Relaxed structures from a DFT study of an adlayer of SiH3 on Co/Si-terminated CoSi2(110)

They can include metastable forms and reference structures, such as a clean host or a free molecule. Learned potentials proposed many of the starting structures, and made any amorphous part.

A slab (Co30H36Si72), relaxed in rev-vdW-DF2 with the first 54 atoms held:
138
Lattice="11.3475 0 0 -3.7825 10.6985 0 0 0 25" pbc="T T F"
Co 0 0 6
Si 6.935 0.446 6
Si 9.456 1.337 6
Co 5.043 1.783 6
Si 0.63 2.229 6
Si 3.152 3.12 6
Co -1.261 3.566 6
Si 5.674 4.012 6
Si 8.195 4.904 6
Co 3.783 5.349 6
Si -0.63 5.795 6
Si 1.891 6.687 6
Co -2.522 7.132 6
Si 4.413 7.578 6
Si 6.935 8.47 6
Co 2.522 8.915 6
Si -1.891 9.361 6
Si 0.63 10.253 6
Si 1.261 0.446 7.891
Co 8.195 0.892 7.891
Si 3.783 1.337 7.891
Si 6.304 2.229 7.891
Co 1.891 2.675 7.891
Si 8.826 3.12 7.891
Si 0 4.012 7.891
Co 6.935 4.458 7.891
Si 2.522 4.904 7.891
Si 5.043 5.795 7.891
Co 0.63 6.241 7.891
Si 7.565 6.687 7.891
Si -1.261 7.578 7.891
Co 5.674 8.024 7.891
Si 1.261 8.47 7.891
Si 3.782 9.361 7.891
Co -0.63 9.807 7.891
Si 6.304 10.253 7.891
Co 0 0 9.783
Si 6.935 0.446 9.783
Si 9.456 1.337 9.783
Co 5.043 1.783 9.783
Si 0.63 2.229 9.783
Si 3.152 3.12 9.783
Co -1.261 3.566 9.783
Si 5.674 4.012 9.783
Si 8.195 4.904 9.783
Co 3.783 5.349 9.783
Si -0.63 5.795 9.783
Si 1.891 6.687 9.783
Co -2.522 7.132 9.783
Si 4.413 7.578 9.783
Si 6.935 8.47 9.783
Co 2.522 8.915 9.783
Si -1.891 9.361 9.783
Si 0.63 10.253 9.783
Co 6.952 4.429 11.54
Co 8.22 0.876 11.598
Si 6.312 2.213 11.625
Si 5.067 5.777 11.617
Si 7.555 6.655 11.629
Si -1.277 7.588 11.649
Co 5.668 8.008 11.621
Si 3.799 9.333 11.635
Si 6.311 10.239 11.646
Si 1.235 0.468 11.662
Si 8.838 3.104 11.668
Si -0.013 4.023 11.653
Si 2.572 4.917 11.727
Si 1.293 8.502 11.741
Si 3.824 1.365 11.757
Co 0.629 6.245 11.841
Co -0.653 9.821 11.848
Co 1.879 2.693 11.857
Si 6.977 0.488 13.417
Si 0.388 2.202 13.424
Si 5.723 4.06 13.396
Si -0.886 5.707 13.376
Si -2.134 9.301 13.398
Si 9.359 1.28 13.497
Si 8.049 4.786 13.496
Si 4.482 7.584 13.545
Si 6.846 8.42 13.46
Co 5.159 1.889 13.599
Co 3.946 5.401 13.627
Co 2.64 9.017 13.599
Si 1.991 6.768 13.651
Co 8.63 7.025 13.679
Si 0.712 10.303 13.706
Co 7.378 10.598 13.743
Si 3.257 3.158 13.754
Co 9.912 3.479 13.762
H 2.669 0.896 14.545
H 2.718 5.397 14.519
H 0.074 8.02 14.621
H -0.065 5.975 14.85
H 1.058 2.351 14.947
H -1.532 9.421 14.972
Si 1.293 0.746 15.116
H 4.998 2.091 15.141
Si -1.306 7.776 15.143
H 2.475 9.315 15.123
Si 6.667 1.861 15.285
Si -0.273 4.428 15.37
H 6.259 6.472 15.377
Si 4.131 9.047 15.362
H 4.872 10.336 15.412
H 7.375 3.147 15.509
H 1.201 4.242 15.461
Si 5.008 5.497 15.612
Si 7.792 6.339 15.651
Si 7.015 9.73 15.909
Si 9.499 2.589 15.95
Si 1.642 6.973 16.08
H 6.114 8.532 16.131
H 8.895 1.239 16.168
H 5.716 4.335 16.239
H 8.025 4.957 16.162
Si 0.383 10.405 16.176
Si 3.037 3.295 16.317
H -3.027 9.137 16.39
H 3.694 1.077 16.492
H -0.439 2.389 16.534
H 3.037 6.88 16.541
H 1.165 8.295 16.539
H 1.327 0.694 16.601
H 6.603 1.179 16.605
H 3.014 4.771 16.613
H -1.238 7.511 16.609
H -0.825 4.91 16.67
H 4.68 6.338 16.803
H 3.91 8.679 16.787
H 7.777 7.127 16.924
H 1.699 10.264 16.856
H 4.299 2.885 17
H 8.872 3.43 17.014
H 0.914 6.018 16.972
H -0.569 9.566 16.973
H 6.602 10.646 17.017
H 1.925 2.752 17.162

A slab (Co30H36Si72), relaxed in rev-vdW-DF2 with the first 54 atoms held:
138
Lattice="11.3475 0 0 -3.7825 10.6985 0 0 0 25" pbc="T T F"
Co 0 0 6
Si 6.935 0.446 6
Si 9.456 1.337 6
Co 5.043 1.783 6
Si 0.63 2.229 6
Si 3.152 3.12 6
Co -1.261 3.566 6
Si 5.674 4.012 6
Si 8.195 4.904 6
Co 3.783 5.349 6
Si -0.63 5.795 6
Si 1.891 6.687 6
Co -2.522 7.132 6
Si 4.413 7.578 6
Si 6.935 8.47 6
Co 2.522 8.915 6
Si -1.891 9.361 6
Si 0.63 10.253 6
Si 1.261 0.446 7.891
Co 8.195 0.892 7.891
Si 3.783 1.337 7.891
Si 6.304 2.229 7.891
Co 1.891 2.675 7.891
Si 8.826 3.12 7.891
Si 0 4.012 7.891
Co 6.935 4.458 7.891
Si 2.522 4.904 7.891
Si 5.043 5.795 7.891
Co 0.63 6.241 7.891
Si 7.565 6.687 7.891
Si -1.261 7.578 7.891
Co 5.674 8.024 7.891
Si 1.261 8.47 7.891
Si 3.782 9.361 7.891
Co -0.63 9.807 7.891
Si 6.304 10.253 7.891
Co 0 0 9.783
Si 6.935 0.446 9.783
Si 9.456 1.337 9.783
Co 5.043 1.783 9.783
Si 0.63 2.229 9.783
Si 3.152 3.12 9.783
Co -1.261 3.566 9.783
Si 5.674 4.012 9.783
Si 8.195 4.904 9.783
Co 3.783 5.349 9.783
Si -0.63 5.795 9.783
Si 1.891 6.687 9.783
Co -2.522 7.132 9.783
Si 4.413 7.578 9.783
Si 6.935 8.47 9.783
Co 2.522 8.915 9.783
Si -1.891 9.361 9.783
Si 0.63 10.253 9.783
Si 1.253 0.434 11.631
Si 6.291 2.23 11.632
Si -0.008 4.001 11.631
Si 5.03 5.796 11.632
Si -1.269 7.567 11.631
Si 3.77 9.362 11.632
Co 8.168 0.903 11.74
Si 3.804 1.31 11.661
Co 1.877 2.648 11.74
Si 8.825 3.156 11.66
Co 6.907 4.469 11.74
Si 2.543 4.877 11.661
Co 0.617 6.215 11.74
Si 7.564 6.723 11.66
Co 5.646 8.035 11.74
Si 1.282 8.443 11.661
Co -0.644 9.781 11.74
Si 6.303 10.289 11.661
Si 6.847 0.374 13.426
Si 9.494 1.437 13.429
Si 0.517 2.228 13.425
Si 3.244 3.066 13.43
Si 5.586 3.94 13.426
Si 8.234 5.003 13.429
Si -0.744 5.795 13.425
Si 1.984 6.632 13.43
Si 4.325 7.507 13.426
Si 6.972 8.569 13.43
Si -2.005 9.361 13.425
Si 0.723 10.198 13.43
Co 11.267 0.07 13.74
Co 5.025 1.678 13.741
Co 10.007 3.636 13.739
Co 3.765 5.244 13.741
Co 8.746 7.202 13.739
Co 2.504 8.81 13.741
H 7.553 0.539 14.933
H 1.171 2.544 14.93
H 6.292 4.104 14.933
H -0.09 6.11 14.93
H 5.032 7.67 14.932
H -1.35 9.677 14.93
H 2.587 1.199 15
H 7.81 2.475 15.003
H 1.326 4.765 14.999
H 6.55 6.04 15.003
H 0.065 8.331 14.999
H 5.288 9.607 15.005
Si 1.471 0.249 15.3
Si 6.344 2.512 15.301
Si 0.21 3.816 15.299
Si 5.085 6.078 15.3
Si -1.051 7.382 15.299
Si 3.822 9.645 15.302
Si 10.279 0.525 15.856
Si 4.543 0.702 15.855
Si 9.018 4.092 15.854
Si 3.283 4.268 15.855
Si 7.757 7.658 15.855
Si 2.022 7.834 15.856
H 8.876 1.019 16.049
H 1.242 6.569 16.05
H 2.502 3.003 16.051
H 7.615 4.585 16.05
H 6.355 8.15 16.052
H -0.02 10.135 16.05
H 5.855 0.268 16.456
H -0.32 1.689 16.452
H 4.595 3.834 16.456
H -1.581 5.256 16.451
H 3.334 7.401 16.457
H -2.842 8.821 16.453
H 1.443 0.128 16.785
H 6.247 2.589 16.786
H 0.182 3.696 16.784
H 4.986 6.157 16.785
H -1.078 7.262 16.784
H 3.724 9.723 16.786
H 3.947 1.615 16.877
H 9.132 3.01 16.878
H 2.688 5.182 16.877
H 7.871 6.574 16.877
H 1.425 8.747 16.877
H 6.609 10.141 16.879

A slab (Co30H36Si72), relaxed in rev-vdW-DF2 with the first 54 atoms held:
138
Lattice="11.3475 0 0 -3.7825 10.6985 0 0 0 25" pbc="T T F"
Co 0 0 6
Si 6.935 0.446 6
Si 9.456 1.337 6
Co 5.043 1.783 6
Si 0.63 2.229 6
Si 3.152 3.12 6
Co -1.261 3.566 6
Si 5.674 4.012 6
Si 8.195 4.904 6
Co 3.783 5.349 6
Si -0.63 5.795 6
Si 1.891 6.687 6
Co -2.522 7.132 6
Si 4.413 7.578 6
Si 6.935 8.47 6
Co 2.522 8.915 6
Si -1.891 9.361 6
Si 0.63 10.253 6
Si 1.261 0.446 7.891
Co 8.195 0.892 7.891
Si 3.783 1.337 7.891
Si 6.304 2.229 7.891
Co 1.891 2.675 7.891
Si 8.826 3.12 7.891
Si 0 4.012 7.891
Co 6.935 4.458 7.891
Si 2.522 4.904 7.891
Si 5.043 5.795 7.891
Co 0.63 6.241 7.891
Si 7.565 6.687 7.891
Si -1.261 7.578 7.891
Co 5.674 8.024 7.891
Si 1.261 8.47 7.891
Si 3.782 9.361 7.891
Co -0.63 9.807 7.891
Si 6.304 10.253 7.891
Co 0 0 9.783
Si 6.935 0.446 9.783
Si 9.456 1.337 9.783
Co 5.043 1.783 9.783
Si 0.63 2.229 9.783
Si 3.152 3.12 9.783
Co -1.261 3.566 9.783
Si 5.674 4.012 9.783
Si 8.195 4.904 9.783
Co 3.783 5.349 9.783
Si -0.63 5.795 9.783
Si 1.891 6.687 9.783
Co -2.522 7.132 9.783
Si 4.413 7.578 9.783
Si 6.935 8.47 9.783
Co 2.522 8.915 9.783
Si -1.891 9.361 9.783
Si 0.63 10.253 9.783
Co 8.22 0.882 11.598
Si 6.327 2.214 11.613
Co 6.959 4.448 11.597
Si 5.066 5.78 11.613
Co 5.698 8.014 11.597
Si 3.805 9.346 11.613
Si 1.234 0.455 11.656
Si 3.807 1.358 11.742
Si 8.837 3.106 11.653
Si -0.027 4.021 11.656
Si 2.547 4.924 11.741
Si 7.576 6.672 11.653
Si -1.288 7.587 11.656
Si 1.286 8.49 11.741
Si 6.315 10.238 11.653
Co -0.665 9.812 11.85
Co 1.857 2.68 11.85
Co 0.596 6.246 11.85
Si 6.962 0.502 13.423
Si 0.383 2.162 13.418
Si 5.702 4.068 13.422
Si -0.877 5.728 13.418
Si 4.441 7.633 13.421
Si -2.139 9.294 13.417
Si 9.355 1.254 13.495
Si 8.094 4.821 13.495
Si 6.833 8.386 13.495
Co 5.138 1.902 13.557
Co 3.877 5.467 13.556
Co 2.617 9.034 13.556
Si 3.233 3.193 13.702
Si 1.972 6.759 13.701
Si 0.712 10.325 13.7
Co 9.892 3.449 13.755
Co 8.631 7.015 13.756
Co 7.37 10.58 13.755
H 2.669 0.905 14.624
H 1.408 4.47 14.628
H 0.147 8.036 14.628
H 1.036 2.34 14.972
H -0.225 5.907 14.972
H -1.485 9.475 14.971
Si 1.279 0.696 15.145
H 4.983 2.114 15.092
Si 0.017 4.263 15.147
H 3.721 5.676 15.093
Si -1.244 7.829 15.147
H 2.463 9.244 15.091
Si 6.644 1.878 15.294
Si 5.383 5.441 15.295
Si 4.124 9.008 15.293
H 7.286 3.188 15.559
H 6.016 6.753 15.571
H 4.759 10.319 15.568
Si 9.522 2.541 15.925
Si 8.26 6.107 15.925
Si 7.001 9.672 15.924
H 8.63 1.339 16.119
H 7.369 4.905 16.121
H 6.11 8.47 16.12
Si 2.965 3.288 16.192
Si 1.705 6.856 16.19
Si 0.446 10.421 16.187
H -0.529 1.957 16.414
H -1.79 5.524 16.413
H -3.05 9.089 16.413
H 1.317 0.587 16.625
H 3.858 1.105 16.569
H 6.476 1.225 16.617
H 0.054 4.155 16.627
H 2.598 4.671 16.574
H 5.217 4.776 16.611
H -1.207 7.721 16.627
H 1.34 8.24 16.572
H 3.959 8.343 16.61
H 4.294 3.031 16.813
H 3.034 6.598 16.81
H 1.778 10.17 16.803
H 2.008 2.466 16.992
H 9.064 3.46 17.011
H 0.747 6.035 16.991
H 7.803 7.026 17.01
H -0.506 9.597 16.991
H 6.543 10.592 17.01

A slab (Co30H36Si72), relaxed in rev-vdW-DF2 with the first 54 atoms held:
138
Lattice="11.3475 0 0 -3.7825 10.6985 0 0 0 25" pbc="T T F"
Co 0 0 6
Si 6.935 0.446 6
Si 9.456 1.337 6
Co 5.043 1.783 6
Si 0.63 2.229 6
Si 3.152 3.12 6
Co -1.261 3.566 6
Si 5.674 4.012 6
Si 8.195 4.904 6
Co 3.783 5.349 6
Si -0.63 5.795 6
Si 1.891 6.687 6
Co -2.522 7.132 6
Si 4.413 7.578 6
Si 6.935 8.47 6
Co 2.522 8.915 6
Si -1.891 9.361 6
Si 0.63 10.253 6
Si 1.261 0.446 7.891
Co 8.195 0.892 7.891
Si 3.783 1.337 7.891
Si 6.304 2.229 7.891
Co 1.891 2.675 7.891
Si 8.826 3.12 7.891
Si 0 4.012 7.891
Co 6.935 4.458 7.891
Si 2.522 4.904 7.891
Si 5.043 5.795 7.891
Co 0.63 6.241 7.891
Si 7.565 6.687 7.891
Si -1.261 7.578 7.891
Co 5.674 8.024 7.891
Si 1.261 8.47 7.891
Si 3.782 9.361 7.891
Co -0.63 9.807 7.891
Si 6.304 10.253 7.891
Co 0 0 9.783
Si 6.935 0.446 9.783
Si 9.456 1.337 9.783
Co 5.043 1.783 9.783
Si 0.63 2.229 9.783
Si 3.152 3.12 9.783
Co -1.261 3.566 9.783
Si 5.674 4.012 9.783
Si 8.195 4.904 9.783
Co 3.783 5.349 9.783
Si -0.63 5.795 9.783
Si 1.891 6.687 9.783
Co -2.522 7.132 9.783
Si 4.413 7.578 9.783
Si 6.935 8.47 9.783
Co 2.522 8.915 9.783
Si -1.891 9.361 9.783
Si 0.63 10.253 9.783
Co 8.176 0.876 11.592
Si 8.822 3.084 11.605
Co 6.915 4.442 11.592
Si 7.561 6.651 11.605
Co 5.654 8.008 11.592
Si 6.3 10.216 11.605
Si 1.24 0.435 11.747
Si 3.808 1.355 11.663
Si 6.295 2.24 11.658
Si -0.021 4.001 11.747
Si 2.547 4.921 11.663
Si 5.035 5.806 11.658
Si -1.282 7.567 11.747
Si 1.287 8.487 11.663
Si 3.774 9.372 11.658
Co 1.931 2.692 11.847
Co 0.67 6.258 11.847
Co -0.591 9.824 11.846
Si 9.461 1.285 13.357
Si 3.423 3.261 13.401
Si 8.201 4.851 13.357
Si 2.162 6.827 13.401
Si 6.94 8.417 13.358
Si 0.901 10.393 13.4
Si 7.069 0.621 13.559
Co 9.97 3.504 13.563
Si 5.809 4.188 13.561
Co 8.709 7.07 13.562
Si 4.547 7.754 13.559
Co 7.448 10.637 13.562
Si 0.558 2.156 13.695
Si -0.702 5.722 13.696
Si -1.963 9.288 13.695
Co 5.248 1.983 13.777
Co 3.987 5.549 13.777
Co 2.726 9.115 13.777
H 2.378 1.02 14.666
H 1.117 4.587 14.667
H -0.145 8.152 14.666
H 2.666 3.067 14.881
H 1.405 6.632 14.881
H 0.144 10.198 14.88
H 11.225 0.13 15.123
H 9.964 3.694 15.124
H 8.706 7.26 15.123
Si 3.789 1.116 15.164
Si 2.528 4.683 15.165
Si 1.267 8.248 15.165
Si 8.842 2.454 15.269
Si 7.58 6.021 15.269
Si 6.32 9.587 15.269
H 7.632 3.139 15.741
H 6.373 6.708 15.745
H 5.109 10.273 15.738
Si 5.539 2.926 15.955
Si 4.279 6.493 15.954
Si 3.017 10.059 15.954
H 7.494 0.678 16.161
Si 0.782 2.332 16.173
H 6.234 4.243 16.163
Si -0.479 5.898 16.174
H 4.973 7.811 16.161
Si -1.74 9.465 16.173
H 9.426 1.806 16.471
H 4.179 3.322 16.459
H 8.165 5.371 16.469
H 2.919 6.889 16.457
H 6.903 8.943 16.473
H 1.658 10.454 16.458
H 3.808 0.993 16.641
H 2.547 4.56 16.641
H 1.286 8.126 16.641
H 1.517 0.061 16.663
H 0.256 3.627 16.663
H -1.006 7.193 16.664
H -0.081 1.303 16.809
H -1.342 4.869 16.811
H -2.604 8.435 16.808
H 2.106 2.201 16.854
H 0.844 5.767 16.855
H -0.417 9.333 16.855
H 6.077 2.027 17.021
H 4.817 5.595 17.021
H 3.556 9.161 17.02
